Relaxed surfaces of CuNi3O4 (C2/m)

Miller indices refer to the conventional cell with roughly a = 5.3 Å, b = 2.9 Å, c = 10.8 Å, beta = 114.6°. A slab's termination, or an adsorbate's site, needn't be the most stable one. Unless it was free, the lattice is the bulk crystal's, which may come from another functional.

A (10-2) slab (6 Cu, 18 Ni and 24 O atoms), relaxed in r2SCAN+U:
48
Lattice="2.8894 0 0 0 11.5193 0 0 0 26.2358" pbc="T T F"
O 1.445 6.804 7.171
Cu 0 5.477 7.4
Ni 0 8.267 7.403
O 1.445 9.766 7.523
Ni 0 11.225 7.646
O 1.445 1.19 7.717
Ni 0 2.63 7.798
O 1.445 4.118 7.792
O 0 8.153 9.409
Ni 1.445 9.643 9.599
Cu 1.445 6.836 9.712
O 0 11.145 9.719
Ni 1.445 1.105 9.808
O 0 2.607 9.867
Ni 1.445 4.085 9.919
O 0 5.544 10.132
O 1.445 9.556 11.628
Ni 0 11.049 11.825
O 1.445 1.028 11.921
Ni 0 2.509 12.011
Cu 0 8.252 11.998
O 1.445 3.982 12.087
Ni 0 5.468 12.179
O 1.445 6.954 12.384
O 0 10.964 13.852
Ni 1.445 0.932 14.057
O 0 2.417 14.149
Ni 1.445 3.89 14.224
Cu 1.445 9.667 14.239
O 0 5.371 14.315
Ni 1.445 6.87 14.411
O 0 8.363 14.608
O 1.445 0.855 16.104
Ni 0 2.315 16.317
O 1.445 3.792 16.369
Ni 0 5.294 16.428
O 1.445 6.774 16.518
Cu 0 11.083 16.525
Ni 0 8.275 16.637
O 1.445 9.765 16.827
O 0 2.282 18.444
Ni 1.445 3.769 18.438
O 0 5.209 18.519
Ni 1.445 6.693 18.59
O 0 8.152 18.713
Cu 1.445 0.921 18.837
Ni 1.445 9.649 18.833
O 0 11.113 19.064

A (112) slab (12 Cu, 36 Ni and 48 O atoms), relaxed in r2SCAN+U:
96
Lattice="6.0016 0 0 1.1477 12.1833 0 0 0 24.5826" pbc="T T F"
O 3.551 6.072 7.144
O 6.552 6.072 7.144
Ni 1.978 7.574 7.139
Ni 4.979 7.574 7.139
O 3.369 8.999 7.107
O 6.37 8.999 7.107
O 0.531 3.113 7.22
O 3.532 3.113 7.22
Ni 2.05 4.6 7.199
Ni 5.05 4.6 7.199
O 0.533 0.229 7.324
O 3.534 0.229 7.324
Ni 2.002 1.64 7.295
Ni 5.002 1.64 7.295
Cu 2.481 10.669 7.25
Cu 5.481 10.669 7.25
Cu 0.031 0.015 9.243
Cu 3.031 0.015 9.243
Ni 0.581 6.095 9.205
Ni 3.582 6.095 9.205
O 2.08 7.56 9.196
O 5.081 7.56 9.196
Ni 3.593 9.035 9.153
Ni 6.594 9.035 9.153
O 2.057 10.449 9.175
O 5.058 10.449 9.175
Ni 0.559 3.156 9.287
Ni 3.56 3.156 9.287
O 2.072 4.622 9.25
O 5.073 4.622 9.25
O 2.095 1.744 9.352
O 5.096 1.744 9.352
O 3.707 9.064 11.248
O 6.708 9.064 11.248
Ni 2.228 10.536 11.216
Ni 5.228 10.536 11.216
O 3.692 11.954 11.163
O 6.693 11.954 11.163
Cu 1.615 1.505 11.273
Cu 4.616 1.505 11.273
Ni 2.141 4.649 11.335
Ni 5.141 4.649 11.335
O 0.657 6.118 11.295
O 3.658 6.118 11.295
Ni 2.181 7.593 11.264
Ni 5.182 7.593 11.264
O 0.678 3.235 11.388
O 3.678 3.235 11.388
O 1.151 1.27 13.194
O 4.151 1.27 13.194
Ni 3.836 12.039 13.247
Ni 6.837 12.039 13.247
Cu 3.214 3 13.309
Cu 6.215 3 13.309
O 2.27 7.624 13.335
O 5.27 7.624 13.335
Ni 3.796 9.095 13.318
Ni 6.797 9.095 13.318
O 2.319 10.57 13.287
O 5.32 10.57 13.287
O 2.285 4.734 13.42
O 5.286 4.734 13.42
Ni 0.748 6.153 13.366
Ni 3.749 6.153 13.366
O 2.734 2.761 15.231
O 5.734 2.761 15.231
Ni 1.269 1.348 15.296
Ni 4.27 1.348 15.296
Cu 1.798 4.489 15.339
Cu 4.799 4.489 15.339
O 3.904 12.066 15.332
O 6.905 12.066 15.332
O 0.919 6.239 15.408
O 3.92 6.239 15.408
Ni 2.383 7.653 15.43
Ni 5.384 7.653 15.43
O 0.896 9.128 15.387
O 3.897 9.128 15.387
Ni 2.395 10.593 15.378
Ni 5.396 10.593 15.378
Ni 2.827 2.865 17.287
Ni 5.828 2.865 17.287
O 1.295 4.276 17.259
O 4.296 4.276 17.259
Cu 3.496 6.019 17.333
Cu 6.497 6.019 17.333
O 1.297 1.392 17.363
O 4.298 1.392 17.363
Ni 0.997 9.114 17.444
Ni 3.998 9.114 17.444
O 2.426 10.616 17.439
O 5.427 10.616 17.439
Ni 3.927 12.088 17.383
Ni 6.928 12.088 17.383
O 2.607 7.689 17.475
O 5.608 7.689 17.475
